Relaxed point defects in CuGeAsTe (Pca21)

Each is one defect in a periodic cell, named by the atoms that it adds and removes. Nearby atoms may have rearranged, and its site needn't be the most stable one. Unless it was free, the lattice is the bulk crystal's, which may come from another functional.

One Te vacancy (As12Cu12Ge12Te11), relaxed in r2SCAN:
47
Lattice="-7.0216 0 6.7257 0 -8.232 6.7257 7.0216 0 13.4514" pbc="T T T"
Ge -0.608 -0.954 3.383
As -0.564 -1.056 5.921
Te -0.552 -5.189 6.002
Cu 0.598 -2.998 6.378
Ge -2.883 -0.936 6.803
As 4.09 -1.052 9.241
As 0.64 -7.227 9.253
Te -3.007 -5.152 9.291
Te -6.469 -3.123 9.293
As -2.809 -1.147 9.296
Ge -0.329 -1.324 9.907
Ge -4.121 -7.373 10.104
Cu -4.063 -2.945 10.146
Cu -0.752 -5.689 10.236
Cu 3.371 -3.01 10.219
As -0.533 -1.102 12.517
As -4.036 -7.17 12.624
As 2.987 -7.145 12.631
Te -0.469 -5.145 12.643
Te -3.974 -3.088 12.702
Te 2.965 -3.09 12.665
Cu -2.886 -5.302 13.433
Ge -2.806 -0.89 13.447
Ge 4.148 -0.903 13.447
Ge -6.357 -7.372 13.463
Ge 0.676 -7.322 13.513
Cu 4.105 -5.264 13.473
Cu 0.541 -2.924 13.488
As 0.496 -7.227 16.011
Te -3.011 -5.218 15.966
Te 4.08 -5.173 16.017
Te 0.54 -3.112 16.014
As 4.09 -1.131 15.971
Ge -4.06 -7.426 16.849
Ge 2.837 -7.307 16.801
Cu -0.584 -5.296 16.809
Cu 2.96 -2.999 16.817
Ge -0.598 -0.921 16.822
Cu 6.487 -5.283 16.889
As 2.941 -7.146 19.333
As -0.54 -1.129 19.342
Te -0.505 -5.177 19.355
Te 2.994 -3.083 19.359
Ge 0.618 -7.372 20.169
Cu 4.027 -5.272 20.207
Cu 0.577 -3.002 20.204
As 0.577 -7.145 22.708
